Relaxed point defects in Cd4Te2SeS (I-42m)

Each is one defect in a periodic cell, named by the atoms that it adds and removes. Nearby atoms may have rearranged, and its site needn't be the most stable one. Unless it was free, the lattice is the bulk crystal's, which may come from another functional.

Cd in place of one S atom (Cd25S5Se6Te12, charge -1, atomic moments summing to 0.5 μB), relaxed in r2SCAN:
48
Lattice="3.1483 -9.445 -6.2472 3.1483 9.445 -6.2472 9.445 -3.1483 6.2472" pbc="T T T"
Se 6.257 -0.026 -12.387
Te 6.236 -3.142 -9.38
Te 6.503 2.866 -9.075
Cd 7.721 -4.796 -7.672
Cd 11.147 -1.618 -7.707
Cd 4.908 4.669 -7.654
Cd 4.443 -1.87 -7.558
Cd 8.241 1.168 -7.18
Se 9.477 -3.24 -6.369
Cd 5.809 0.06 -6.27
S 6.228 -6.293 -6.196
S 12.531 -0.113 -6.12
Cd 8.161 -1.167 -5.36
Cd 7.832 -7.821 -4.881
Cd 11.002 -4.775 -4.844
Cd 4.372 1.769 -4.754
Cd 7.836 4.73 -4.816
Cd 4.809 7.775 -4.814
Cd 11.082 1.558 -4.734
Cd 4.761 -4.843 -4.585
Cd 14.161 -1.523 -4.645
Te 6.423 -2.911 -3.391
Te 6.402 -9.494 -3.172
Te 9.402 -6.301 -3.109
Te 12.541 -3.24 -3.113
Te 9.439 -0.021 -3.095
Te 6.227 3.156 -3.129
Te 3.024 0.008 -3.012
Te 12.676 3.102 -3.03
Cd 7.878 -4.498 -1.557
Cd 4.747 -1.655 -1.514
Cd 7.871 1.609 -1.455
Cd 10.785 -8.036 -1.37
Cd 11.001 -1.632 -1.423
Cd 11.017 4.632 -1.364
Cd 1.515 1.624 -1.314
Se 12.408 0.2 -0.062
Se 6.465 -6.17 0.021
S 3.224 -3.152 -0.019
S 9.462 -3.141 -0.014
Se 6.304 -0.021 -0.02
S 9.355 3.174 -0.043
Se 12.374 -6.579 0.184
Cd 10.927 -4.678 1.44
Cd 7.948 -1.611 1.402
Cd 10.835 1.716 1.437
Te 6.395 -3.22 3.101
Te 9.391 0.023 3.167

Cd in place of one S atom (Cd25S5Se6Te12, charge -3, atomic moments summing to 0.5 μB), relaxed in r2SCAN:
48
Lattice="3.1483 -9.445 -6.2472 3.1483 9.445 -6.2472 9.445 -3.1483 6.2472" pbc="T T T"
Se 6.244 -0.007 -12.384
Te 6.377 -3.27 -9.514
Te 6.379 3.072 -9.317
Cd 5.977 -0.967 -7.886
Cd 10.955 -1.514 -7.738
Cd 4.809 4.721 -7.686
Cd 7.86 -4.775 -7.614
Cd 7.334 1.423 -6.973
S 6.257 -6.232 -6.189
Se 9.565 -3.244 -6.234
S 12.475 -0.066 -6.182
Se 9.451 3.125 -6.229
Cd 7.834 -1.189 -5.623
Cd 4.91 -1.206 -5.333
Cd 5.025 1.609 -5.285
Cd 7.805 -7.828 -4.823
Cd 7.829 4.695 -4.78
Cd 4.91 7.8 -4.833
Cd 11.173 -4.778 -4.744
Cd 4.69 -4.7 -4.741
Cd 14.022 -1.51 -4.707
Cd 10.953 1.491 -4.729
Te 6.415 -3.06 -3.189
Te 9.33 -0.212 -3.216
Te 6.213 -9.309 -3.099
Te 9.42 -6.27 -3.094
Te 6.24 3.089 -3.088
Te 12.556 3.138 -3.076
Te 12.817 -3.348 -2.964
Te 3.087 0.154 -3.039
Cd 11.063 -1.679 -1.514
Cd 4.696 -1.604 -1.502
Cd 7.96 1.54 -1.5
Cd 10.969 4.713 -1.372
Cd 10.819 -7.947 -1.309
Cd 7.861 -4.645 -1.348
Cd 1.531 1.655 -1.276
Se 12.495 0.066 -0.064
S 9.407 3.129 -0.055
Se 12.469 -6.331 0.017
S 3.234 -3.178 -0.043
S 9.486 -3.129 0.006
Se 6.305 0.004 0.001
Cd 7.957 -1.601 1.402
Cd 10.887 1.605 1.366
Cd 10.962 -4.659 1.498
Te 6.308 -3.124 3.115
Te 9.384 0.051 3.192

Cd in place of one Se atom (Cd25S6Se5Te12, charge -2), relaxed in r2SCAN:
48
Lattice="3.1483 -9.445 -6.2472 3.1483 9.445 -6.2472 9.445 -3.1483 6.2472" pbc="T T T"
Te 9.318 -0.131 -9.496
Te 6.183 3.052 -9.508
Te 6.376 -3.081 -9.44
Cd 11.091 -1.469 -7.809
Cd 7.793 1.504 -7.782
Cd 4.754 4.698 -7.78
Cd 7.893 -4.634 -7.691
Cd 4.78 -1.505 -7.741
Se 9.543 -3.072 -6.267
S 6.305 0.012 -6.269
Cd 15.72 -3.159 -6.237
Se 3.186 -3.089 -6.232
S 6.513 -6.088 -6.116
Cd 13.96 -1.408 -5.357
Cd 4.849 7.639 -5.348
Cd 7.875 -1.5 -4.881
Cd 4.745 -4.76 -4.752
Cd 11.087 -4.7 -4.771
Cd 4.74 1.511 -4.849
Cd 10.999 1.642 -4.794
Cd 7.934 4.719 -4.782
Cd 7.795 -7.849 -4.713
Te 12.656 -3.02 -3.171
Te 9.457 -6.251 -3.095
Te 6.343 -3.095 -3.139
Te 9.437 0.011 -3.095
Te 3.113 0.1 -3.064
Te 6.282 3.139 -3.129
Te 12.516 3.211 -3.073
Te 9.532 6.165 -3.021
Cd 11.061 -7.873 -1.459
Cd 4.651 -1.607 -1.461
Cd 7.913 -4.649 -1.387
Cd 10.993 -1.653 -1.404
Cd 7.76 1.498 -1.393
Cd 1.77 1.707 -0.959
Cd 10.878 4.484 -0.963
S 9.246 -9.179 -0.167
S 3.342 -3.401 -0.166
Se 6.254 -6.323 -0.094
S 9.443 -3.14 0.04
Se 12.574 0.018 0.005
Se 6.229 -0.088 0.107
S 9.21 2.927 0.143
Cd 10.985 -4.67 1.493
Cd 7.924 -1.65 1.538
Cd 10.96 1.587 1.523
Te 9.553 -0.092 3.246

Cd in place of one Se atom (Cd25S6Se5Te12, charge -1, atomic moments summing to 0.5 μB), relaxed in r2SCAN:
48
Lattice="3.1483 -9.445 -6.2472 3.1483 9.445 -6.2472 9.445 -3.1483 6.2472" pbc="T T T"
Te 6.442 -2.908 -9.65
Te 6.203 3.124 -9.453
Cd 7.8 -4.585 -7.821
Cd 4.839 -1.558 -7.773
Cd 11.08 -1.496 -7.715
Cd 7.783 1.547 -7.739
Cd 4.7 4.762 -7.736
Se 3.218 -3.138 -6.273
Se 9.483 -3.127 -6.287
Cd 15.394 -3.051 -6.301
S 6.321 -0.01 -6.298
S 6.477 -6.169 -6.244
Cd 5.071 8.202 -5.417
Cd 7.869 -1.51 -4.872
Cd 13.779 -1.391 -4.897
Cd 4.799 1.543 -4.909
Cd 7.79 4.789 -4.853
Cd 7.873 -7.777 -4.764
Cd 4.775 -4.813 -4.841
Cd 11.029 -4.757 -4.806
Cd 10.957 1.662 -4.799
Te 6.28 -9.438 -3.152
Te 6.406 -3.215 -3.185
Te 3.264 -0.024 -3.184
Te 12.511 -3.119 -3.053
Te 9.42 0.019 -3.101
Te 6.272 3.156 -3.133
Te 12.503 3.233 -3.086
Te 9.419 6.225 -3.105
Te 9.532 -6.337 -3.037
Cd 4.786 -1.691 -1.504
Cd 11.107 -8.012 -1.409
Cd 7.967 -4.702 -1.376
Cd 7.769 1.521 -1.39
Cd 10.913 -1.607 -1.337
Cd 10.699 4.489 -1.19
Cd 2.015 1.28 -0.961
S 3.208 -3.217 -0.152
S 9.267 -9.243 -0.061
Se 6.218 -6.261 -0.06
Se 12.561 0.024 0.02
S 9.43 -3.161 0.078
Se 6.264 -0.096 0.101
S 9.255 2.904 0.167
Cd 11.011 -4.716 1.443
Cd 7.973 -1.618 1.58
Cd 10.981 1.556 1.631
Te 9.665 -0.251 3.395

Cd in place of one Te atom (Cd25S6Se6Te11, charge +2), relaxed in r2SCAN:
48
Lattice="3.1483 -9.445 -6.2472 3.1483 9.445 -6.2472 9.445 -3.1483 6.2472" pbc="T T T"
Te 6.302 -3.167 -9.363
Cd 5.339 2.288 -8.626
Cd 7.886 -4.771 -7.687
Cd 4.795 -1.547 -7.673
Cd 10.963 -1.482 -7.733
Cd 7.867 1.558 -7.475
Cd 4.738 4.87 -7.428
S 6.33 -6.314 -6.277
Se 9.432 -3.11 -6.244
S 6.275 -0.03 -6.197
Se 3.138 3.111 -6.188
Se 9.478 3.176 -6.177
S 6.326 6.328 -6.157
Cd 13.906 -1.766 -5.273
Cd 4.997 -4.531 -5.154
Cd 11.075 -4.741 -4.904
Cd 7.881 -7.797 -4.81
Cd 11.035 1.476 -4.776
Cd 7.851 4.779 -4.758
Cd 4.762 7.853 -4.759
Cd 7.783 -1.599 -4.748
Cd 4.769 1.494 -4.746
Te 6.208 -9.295 -3.118
Te 9.502 -6.238 -3.148
Te 6.203 -3.229 -3.056
Te 12.637 -3.058 -3.111
Te 3.135 -0.035 -3.104
Te 9.4 -0.024 -3.093
Te 12.688 3.029 -3.124
Te 6.321 3.128 -3.116
Te 9.454 6.323 -3.07
Cd 10.974 -7.933 -1.491
Cd 1.646 1.66 -1.474
Cd 11.012 4.608 -1.493
Cd 7.938 -4.715 -1.418
Cd 4.653 -1.591 -1.375
Cd 10.896 -1.603 -1.364
Cd 7.906 1.617 -1.374
S 9.397 -9.402 -0.062
Se 0.059 -0.029 -0.072
Se 12.549 -6.293 -0.041
S 9.433 -3.185 0.014
Se 6.287 -0.007 0.022
S 9.467 3.17 -0.019
Cd 10.964 -4.673 1.437
Cd 7.899 -1.645 1.407
Cd 10.928 1.654 1.437
Te 9.437 -0.017 3.093

Cd in place of one Te atom (Cd25S6Se6Te11, charge +4), relaxed in r2SCAN:
48
Lattice="3.1483 -9.445 -6.2472 3.1483 9.445 -6.2472 9.445 -3.1483 6.2472" pbc="T T T"
Te 6.411 -3.168 -9.439
Cd 11.009 -1.424 -7.863
Cd 4.732 -1.759 -7.793
Cd 7.855 -4.801 -7.671
Cd 4.615 1.461 -7.625
Cd 8.196 1.313 -7.215
Cd 4.536 5.116 -7.242
Se 9.43 -3.043 -6.366
S 6.338 -6.306 -6.274
S 6.218 0.047 -6.262
Se 3.218 3.092 -6.165
Cd 13.85 -1.811 -5.383
Cd 5.02 -4.51 -5.182
Cd 10.927 -4.813 -5.13
Cd 7.944 -7.736 -4.83
Cd 11.137 1.496 -4.822
Cd 7.891 4.853 -4.795
Cd 4.783 7.959 -4.808
Cd 7.936 -1.771 -4.619
Cd 4.877 1.509 -4.447
Te 6.226 -9.214 -3.178
Te 9.559 -6.201 -3.168
Te 12.582 -3.113 -3.214
Te 9.412 0.064 -3.168
Te 6.169 -3.225 -3.054
Te 3.106 -0.051 -3.099
Te 6.435 3.242 -3.064
Cd 11.009 -7.966 -1.555
Cd 11.063 4.649 -1.592
Cd 7.95 -4.705 -1.471
Cd 1.668 1.686 -1.472
Cd 10.772 -1.593 -1.447
Cd 4.663 -1.548 -1.372
Cd 7.913 1.6 -1.368
S 9.411 -9.395 -0.131
Se 12.534 -6.324 -0.051
S 9.483 3.229 -0.119
S 9.435 -3.179 -0.029
Se 6.298 0.021 0.005
Se 6.393 -6.218 0.097
S 3.201 -3.059 0.102
Cd 7.913 -1.622 1.341
Cd 10.985 -4.639 1.373
Cd 10.734 1.896 1.577
Te 9.479 -0.041 3.036
Te 9.594 -6.398 3.073
Te 6.357 -3.08 3.127
Se 9.506 -3.156 6.124

Cd in place of one Te atom (Cd25S6Se6Te11, charge +3, atomic moments summing to 0.5 μB), relaxed in r2SCAN:
48
Lattice="3.1483 -9.445 -6.2472 3.1483 9.445 -6.2472 9.445 -3.1483 6.2472" pbc="T T T"
Te 6.342 -3.153 -9.391
Cd 5.052 1.925 -7.996
Cd 10.971 -1.445 -7.798
Cd 7.884 -4.769 -7.693
Cd 4.764 -1.64 -7.691
Cd 7.991 1.487 -7.406
Cd 4.682 4.939 -7.381
S 6.34 -6.296 -6.289
Se 9.44 -3.069 -6.293
S 6.218 0.004 -6.228
Se 3.174 3.055 -6.182
S 6.334 6.339 -6.154
Cd 13.864 -1.784 -5.332
Cd 5.011 -4.518 -5.168
Cd 11.048 -4.746 -4.999
Cd 7.915 -7.748 -4.831
Cd 11.064 1.469 -4.804
Cd 7.866 4.804 -4.768
Cd 4.766 7.891 -4.792
Cd 7.812 -1.631 -4.739
Cd 4.782 1.467 -4.591
Te 6.213 -9.249 -3.17
Te 9.542 -6.201 -3.167
Te 6.197 -3.217 -3.067
Te 12.66 -3.04 -3.11
Te 3.096 -0.069 -3.073
Te 9.399 0 -3.124
Te 6.358 3.164 -3.105
Cd 10.997 -7.946 -1.545
Cd 1.65 1.681 -1.466
Cd 11.047 4.63 -1.544
Cd 7.945 -4.705 -1.447
Cd 4.669 -1.583 -1.363
Cd 10.832 -1.616 -1.388
Cd 7.908 1.615 -1.378
S 9.403 -9.392 -0.111
Se 0.052 -0.014 -0.093
S 9.486 3.199 -0.068
Se 12.535 -6.316 -0.041
S 9.425 -3.192 0.008
Se 6.293 0.011 0.016
Se 6.355 -6.244 0.075
Cd 10.962 -4.675 1.416
Cd 7.894 -1.636 1.384
Cd 10.888 1.741 1.457
Te 9.474 -0.026 3.046
Te 9.558 -6.433 3.098
Te 6.318 -3.107 3.159

Cd in place of one Te atom (Cd25S6Se6Te11, charge -1, atomic moments summing to 0.5 μB), relaxed in r2SCAN:
48
Lattice="3.1483 -9.445 -6.2472 3.1483 9.445 -6.2472 9.445 -3.1483 6.2472" pbc="T T T"
Te 6.319 -3.102 -9.38
Te 9.158 0.36 -9.246
Cd 4.771 -1.377 -7.765
Cd 10.87 -1.361 -7.764
Cd 7.893 -4.735 -7.716
Cd 7.461 1.999 -7.26
Cd 5.18 4.345 -7.254
S 6.359 -6.338 -6.416
Se 9.438 -3.086 -6.267
S 6.273 -0.024 -6.157
Se 3.091 3.076 -6.131
Se 9.571 3.182 -6.077
S 6.36 6.335 -6.07
Cd 4.522 -4.972 -5.227
Cd 14.331 -1.245 -5.201
Cd 11.207 -4.603 -4.871
Cd 7.759 -7.825 -4.828
Cd 4.814 7.955 -4.765
Cd 7.708 -1.663 -4.741
Cd 4.716 1.452 -4.731
Cd 11.123 1.457 -4.691
Cd 7.949 4.826 -4.707
Cd 3.167 -6.271 -3.262
Te 9.447 -6.164 -3.29
Te 12.779 -2.88 -3.278
Te 6.076 -3.391 -3.214
Te 3.119 -0.146 -3.122
Te 9.392 -0.099 -3.076
Te 6.347 3.113 -3.129
Te 12.893 2.816 -2.955
Te 9.497 6.356 -2.966
Cd 10.881 -7.811 -1.555
Cd 7.872 -4.684 -1.465
Cd 1.639 1.579 -1.514
Cd 11.12 4.508 -1.501
Cd 4.708 -1.727 -1.412
Cd 11.013 -1.713 -1.411
Cd 7.915 1.574 -1.355
S 9.35 -9.338 -0.157
Se 12.547 -6.185 -0.204
S 9.442 -3.227 0.002
Se 6.248 -0.045 0.029
S 9.475 3.154 -0.021
Cd 10.901 -4.833 1.431
Cd 7.908 -1.677 1.393
Cd 10.96 1.648 1.454
Te 9.403 0.001 3.105
Se 9.484 -3.206 6.139

One interstitial Cd atom (Cd65S16Se16Te32, charge +2), relaxed in r2SCAN:
129
Lattice="0 -12.5933 -12.4944 -12.5933 0 -12.4944 12.5933 0 -12.4944" pbc="T T T"
Te -0.011 -9.454 -34.35
Te -3.141 -12.578 -34.334
Cd 1.526 -11.071 -32.657
S -6.296 -12.58 -31.192
Se -3.153 -9.46 -31.241
Se 3.144 -9.45 -31.242
Cd -1.533 -11.075 -29.839
Cd 4.764 -11.07 -29.84
Cd 1.523 -7.832 -29.84
Te -3.101 -6.359 -28.17
Te 3.122 -12.576 -28.139
Te -6.256 -9.456 -28.096
Te 0.016 -9.474 -28.14
Te 6.267 -9.442 -28.12
Te 3.153 -6.33 -28.12
Te -0.025 -3.193 -28.086
Cd -4.67 -11.039 -26.403
Cd 1.619 -10.974 -26.403
Cd 7.915 -10.924 -26.427
Cd -1.599 -7.974 -26.431
Cd 4.674 -7.922 -26.385
Cd 1.672 -4.683 -26.425
Se 6.242 -12.546 -25.041
S -9.488 -9.492 -24.959
S -3.116 -9.5 -25.013
S 3.141 -9.456 -24.982
S 9.436 -9.443 -24.983
Se 0.052 -6.362 -25.042
Se 6.29 -6.305 -24.981
S 3.151 -3.161 -24.982
S -3.214 -3.22 -24.936
Se -0.019 -0.023 -24.948
Cd -7.928 -11.02 -23.577
Cd -1.616 -11.023 -23.558
Cd 4.657 -10.956 -23.555
Cd 10.963 -10.954 -23.574
Cd -4.657 -8.092 -23.588
Cd 7.905 -7.92 -23.571
Cd -1.416 -4.758 -23.571
Cd 4.676 -4.691 -23.571
Cd 1.64 -1.636 -23.573
Cd 1.646 -7.942 -23.549
Cd -4.73 -4.741 -23.407
Te -6.329 -9.466 -21.857
Te -0.008 -9.462 -21.854
Te 6.284 -9.448 -21.857
Te -9.458 -6.325 -21.862
Te 3.152 -6.311 -21.853
Te 9.434 -6.312 -21.858
Te 6.284 -3.162 -21.857
Te 3.141 -0.017 -21.854
Te -3.08 -6.395 -21.822
Te 0.018 -3.146 -21.837
Cd -4.769 -11.081 -20.17
Cd 7.806 -11.055 -20.151
Cd 11.057 -7.83 -20.158
Cd 7.819 -4.779 -20.165
Cd 4.768 -1.54 -20.156
Cd 1.522 -11.076 -20.132
Cd -7.833 -7.834 -20.138
Cd 4.757 -7.843 -20.144
Cd -4.758 -4.758 -20.05
Cd 1.542 -4.79 -20.148
Cd -1.527 -1.53 -20.143
Cd -1.4 -7.984 -19.948
S -6.302 -12.588 -18.755
Se -3.176 -9.482 -18.686
Se 3.142 -9.456 -18.716
S -6.3 -6.301 -18.74
S 0.021 -6.299 -18.691
S 6.288 -6.308 -18.745
Se -9.479 -3.178 -18.691
Se 3.136 -3.155 -18.745
Se 9.438 -3.157 -18.744
Se -3.141 -3.145 -18.718
S -0.004 -0.006 -18.749
Cd 7.814 -7.84 -17.372
Cd 4.757 -4.781 -17.371
Cd 11.072 -4.774 -17.374
Cd 7.822 -1.523 -17.373
Cd -1.534 -11.115 -17.282
Cd 4.753 -11.053 -17.281
Cd -4.783 -7.819 -17.296
Cd 1.551 -7.846 -17.275
Cd -7.819 -4.785 -17.296
Cd -1.531 -4.781 -17.289
Cd -4.779 -1.536 -17.292
Cd 1.522 -1.533 -17.344
Te 6.234 -3.101 -15.677
Te -0.016 -9.461 -15.6
Te -3.161 -6.3 -15.6
Te 3.145 -6.26 -15.596
Te -6.299 -3.163 -15.6
Te -0.012 -3.13 -15.623
Te -9.457 -0.019 -15.601
Te -3.129 -0.017 -15.625
Te 9.406 -0.03 -15.59
Cd 7.927 -4.666 -14.187
Cd 4.516 -8.087 -14.026
Cd 1.58 -11.017 -13.909
Cd -1.629 -7.92 -13.905
Cd -4.68 -4.681 -13.887
Cd 1.561 -4.672 -13.909
Cd -7.918 -1.633 -13.905
Cd -1.627 -1.628 -13.894
Cd 4.624 -1.596 -13.937
Cd 11.006 -1.594 -13.925
Se -0.017 -6.301 -12.487
Se 6.337 -6.261 -12.521
S -3.151 -3.152 -12.486
S 3.1 -3.117 -12.521
Se -6.299 -0.022 -12.486
Se 0.002 -0.001 -12.499
Cd 1.581 -7.928 -11.083
Cd -1.645 -4.69 -11.074
Cd 4.514 -4.657 -11.099
Cd -4.687 -1.648 -11.072
Cd 1.576 -1.622 -11.066
Cd 7.856 -1.424 -11.087
Te -0.022 -3.16 -9.366
Te -3.158 -0.023 -9.364
Te 3.133 -0.011 -9.363
Te 6.211 -3.078 -9.333
Cd 1.514 -4.773 -7.68
Cd -1.531 -1.535 -7.652
Cd 4.614 -1.408 -7.465
S 0.007 -6.304 -6.262
S -0.008 -0.011 -6.229
Cd 1.483 -1.537 -4.79

Te in place of one Cd atom (Cd63S16Se16Te33, charge +2), relaxed in r2SCAN:
128
Lattice="0 -12.5933 -12.4944 -12.5933 0 -12.4944 12.5933 0 -12.4944" pbc="T T T"
Te 3.149 -12.57 -34.289
Te 1.559 -11.025 -32.531
Se -3.169 -9.474 -31.219
Cd -1.594 -11.109 -29.794
Cd 4.834 -11.098 -29.758
Cd 1.502 -7.755 -29.765
Te 0.006 -9.482 -28.159
Te -6.285 -9.474 -28.113
Te -3.147 -6.308 -28.111
Cd -4.678 -10.981 -26.384
Cd 1.617 -10.979 -26.404
Cd 7.918 -10.985 -26.382
Cd -1.609 -7.943 -26.436
Cd 4.674 -7.922 -26.366
Cd 1.613 -4.681 -26.384
S -9.425 -9.464 -25.012
S -3.135 -9.454 -25.002
S 3.138 -9.46 -24.99
Se -6.29 -6.301 -24.986
Se -0.005 -6.322 -25.005
Se 6.297 -6.3 -24.956
S -3.15 -3.156 -24.989
S 9.471 -9.467 -24.943
S 3.132 -3.128 -24.944
Cd 10.933 -11.094 -23.613
Cd -1.616 -10.977 -23.582
Cd 4.659 -10.996 -23.581
Cd -7.84 -10.89 -23.621
Cd -4.649 -7.915 -23.607
Cd 1.602 -7.941 -23.58
Cd 7.903 -7.942 -23.559
Cd -1.634 -4.713 -23.605
Cd 4.655 -4.697 -23.557
Cd 1.497 -1.671 -23.62
Te -6.243 -9.454 -21.859
Te -0.005 -9.462 -21.86
Te 6.275 -9.459 -21.867
Te -3.148 -6.313 -21.869
Te 3.143 -6.33 -21.866
Te 9.47 -6.33 -21.853
Te -6.288 -3.157 -21.87
Te -0.016 -3.2 -21.863
Te -12.544 -9.435 -21.828
Te 6.258 -3.129 -21.845
Cd -7.663 -7.669 -20.262
Cd 1.531 -11.075 -20.16
Cd 7.788 -11.072 -20.162
Cd -1.526 -7.837 -20.166
Cd -4.762 -4.778 -20.176
Cd 1.528 -4.821 -20.161
Cd 7.825 -4.773 -20.153
Cd -1.693 -1.705 -20.205
Cd -4.725 -11.085 -20.139
Cd 4.769 -7.836 -20.146
Cd 11.011 -7.783 -20.021
Cd 4.813 -1.607 -19.99
Se 3.148 -9.453 -18.74
Se -3.142 -9.449 -18.731
Se -9.278 -9.285 -18.748
S -6.253 -6.264 -18.698
S -0.005 -6.314 -18.735
S 6.301 -6.303 -18.743
Se -3.209 -3.219 -18.666
Se 3.126 -3.199 -18.706
Se 9.442 -3.154 -18.744
Se -9.437 -3.146 -18.735
S -0.173 -0.191 -18.739
S -6.301 -0.012 -18.74
S 6.324 -0.003 -18.712
Cd -1.524 -11.082 -17.335
Cd 4.767 -11.068 -17.34
Cd -4.739 -7.831 -17.313
Cd 1.531 -7.84 -17.337
Cd 7.812 -7.822 -17.313
Cd -1.531 -4.826 -17.302
Cd 4.78 -4.814 -17.295
Cd -7.822 -4.746 -17.319
Cd 11.048 -4.744 -17.299
Cd 1.497 -1.61 -17.293
Cd 7.85 -1.556 -17.291
Cd -4.816 -1.537 -17.305
Te 3.114 -0.004 -15.657
Te -3.147 -12.584 -15.606
Te -0.006 -9.453 -15.626
Te -6.285 -9.427 -15.588
Te -9.419 -6.287 -15.592
Te -3.147 -6.322 -15.567
Te 3.139 -6.325 -15.604
Te -6.305 -3.163 -15.572
Te -0.028 -3.196 -15.579
Te 6.293 -3.165 -15.613
Te -12.576 -3.148 -15.608
Te -9.427 -0.021 -15.629
Te -3.176 -0.043 -15.582
Cd 1.646 -10.971 -13.975
Cd -1.608 -7.952 -13.898
Cd 4.723 -7.912 -13.937
Cd -4.674 -4.687 -13.882
Cd 1.638 -4.693 -13.896
Cd 7.921 -4.686 -13.915
Cd 10.948 -1.651 -13.936
Cd -7.932 -1.627 -13.897
Cd -1.617 -1.633 -13.879
Cd 4.664 -1.617 -13.942
Se 0.015 -12.584 -12.532
Se 0.005 -6.332 -12.465
S -3.149 -3.162 -12.464
S 3.151 -3.142 -12.509
Se -6.317 -0.017 -12.459
Se 0.004 -0.001 -12.497
Se 6.278 -0.009 -12.51
Cd 1.758 -7.847 -11.161
Cd -1.606 -4.676 -11.064
Cd 4.695 -4.65 -11.113
Cd -4.662 -1.631 -11.055
Cd 1.629 -1.618 -11.094
Cd 7.891 -1.635 -11.113
Te 3.156 -6.245 -9.371
Te 0.002 -3.136 -9.373
Te -3.134 -0.008 -9.368
Te 3.145 -0.015 -9.367
Te 9.406 -0.024 -9.368
Cd 1.522 -4.726 -7.655
Cd -1.523 -1.532 -7.652
Cd 4.775 -1.537 -7.676
S 0.006 -6.269 -6.229
S 0.001 -0.007 -6.244
Cd 1.526 -1.529 -4.842

One Cd vacancy (Cd63S16Se16Te32, charge -2), relaxed in r2SCAN:
127
Lattice="0 -12.5933 -12.4944 -12.5933 0 -12.4944 12.5933 0 -12.4944" pbc="T T T"
Se -0.003 -12.591 -37.437
Te -3.117 -12.587 -34.377
Te 2.892 -12.353 -34.17
Te 0.235 -9.699 -34.167
S -6.287 -12.588 -31.228
Se -3.118 -9.448 -31.245
Cd -1.458 -11.141 -29.9
Cd 4.686 -10.967 -29.927
Cd 1.634 -7.906 -29.931
Te 3.145 -12.582 -28.167
Te 0.017 -9.444 -28.168
Te -3.14 -12.565 -28.094
Te 6.289 -9.463 -28.113
Te 3.131 -6.301 -28.112
Cd 1.626 -10.967 -26.457
Cd -4.696 -10.976 -26.386
Cd 7.93 -10.959 -26.397
Cd -1.592 -7.94 -26.444
Cd 4.686 -7.906 -26.417
Cd 1.633 -4.66 -26.399
Se 0.007 -12.586 -24.996
Se 6.29 -12.59 -25.001
S -9.447 -9.444 -24.955
S -3.135 -9.441 -24.998
S 3.151 -9.442 -24.998
S 9.459 -9.442 -24.963
Se 0.004 -6.302 -25.001
Se 6.302 -6.29 -24.971
S 3.149 -3.131 -24.964
Se -6.314 -12.579 -24.948
Cd -1.619 -10.975 -23.581
Cd 4.689 -10.961 -23.583
Cd -4.685 -7.931 -23.577
Cd 1.632 -7.905 -23.585
Cd 7.942 -7.898 -23.558
Cd -1.594 -4.657 -23.578
Cd 4.692 -4.65 -23.559
Cd -8.029 -11.076 -23.465
Cd 11.07 -10.838 -23.471
Cd 1.751 -1.518 -23.474
Te -3.153 -12.58 -21.855
Te 3.159 -12.587 -21.861
Te -6.325 -9.43 -21.882
Te 0.005 -9.435 -21.862
Te 6.313 -9.448 -21.857
Te -9.427 -6.324 -21.879
Te -3.143 -6.292 -21.88
Te 3.144 -6.281 -21.858
Te 0.005 -3.115 -21.883
Te 9.487 -6.322 -21.823
Te 6.269 -3.106 -21.825
Cd 11.217 -7.952 -20.267
Cd 4.632 -1.38 -20.274
Cd 1.53 -11.062 -20.152
Cd 7.877 -11.075 -20.155
Cd -4.816 -11.041 -20.168
Cd -1.535 -7.812 -20.152
Cd 4.775 -7.817 -20.165
Cd -4.764 -4.765 -20.165
Cd 7.83 -4.762 -20.171
Cd 1.513 -4.721 -20.157
Cd -7.825 -7.83 -20.08
Cd -1.517 -1.516 -20.112
Se -9.47 -9.474 -18.905
S -6.325 -12.575 -18.758
S -12.571 -6.319 -18.754
Se 3.143 -3.122 -18.753
S -0.01 -0.012 -18.818
S 0.001 -12.591 -18.732
Se -3.152 -9.441 -18.738
Se 3.152 -9.44 -18.733
S -6.269 -6.27 -18.722
S 0 -6.289 -18.734
S 6.3 -6.293 -18.74
Se -3.164 -3.164 -18.732
Se -9.438 -3.147 -18.735
Se 9.447 -3.145 -18.729
Cd 7.859 -7.839 -17.361
Cd 11.098 -4.795 -17.359
Cd 4.753 -4.737 -17.361
Cd 1.45 -1.465 -17.409
Cd 7.792 -1.497 -17.362
Cd -1.535 -11.059 -17.314
Cd 4.781 -11.062 -17.312
Cd -4.771 -7.825 -17.306
Cd 1.529 -7.814 -17.312
Cd -7.822 -4.771 -17.307
Cd -1.517 -4.749 -17.311
Cd -4.746 -1.514 -17.311
Te 3.144 -12.577 -15.599
Te 0.011 -9.449 -15.601
Te 6.303 -9.421 -15.614
Te -3.136 -6.296 -15.599
Te 3.168 -6.29 -15.614
Te 9.456 -6.291 -15.628
Te -6.294 -3.133 -15.601
Te 0.026 -3.143 -15.6
Te 6.299 -3.138 -15.628
Te 12.582 -3.146 -15.615
Te 9.438 -0.011 -15.616
Cd -1.605 -7.913 -13.883
Cd 4.654 -7.937 -13.877
Cd -4.673 -4.672 -13.901
Cd 1.615 -4.697 -13.89
Cd 7.922 -4.67 -13.923
Cd -7.915 -1.606 -13.885
Cd -1.624 -1.624 -13.919
Cd 4.652 -1.595 -13.947
Cd 11.001 -1.588 -13.875
Cd 1.611 -10.979 -13.843
Se 6.303 -6.289 -12.504
S -3.147 -3.147 -12.475
S 3.15 -3.137 -12.5
S 9.447 -3.146 -12.501
Se 0.014 -6.314 -12.45
Cd -1.621 -4.69 -11.066
Cd 4.663 -4.685 -11.082
Cd -4.692 -1.621 -11.068
Cd 1.619 -1.618 -11.085
Cd 7.936 -1.595 -11.083
Cd 1.518 -8.027 -10.962
Te 0.013 -3.15 -9.358
Te 6.301 -3.142 -9.384
Cd 1.557 -4.81 -7.673
Cd -1.533 -1.531 -7.663
Cd 4.784 -1.531 -7.657
Cd 1.537 -1.529 -4.819
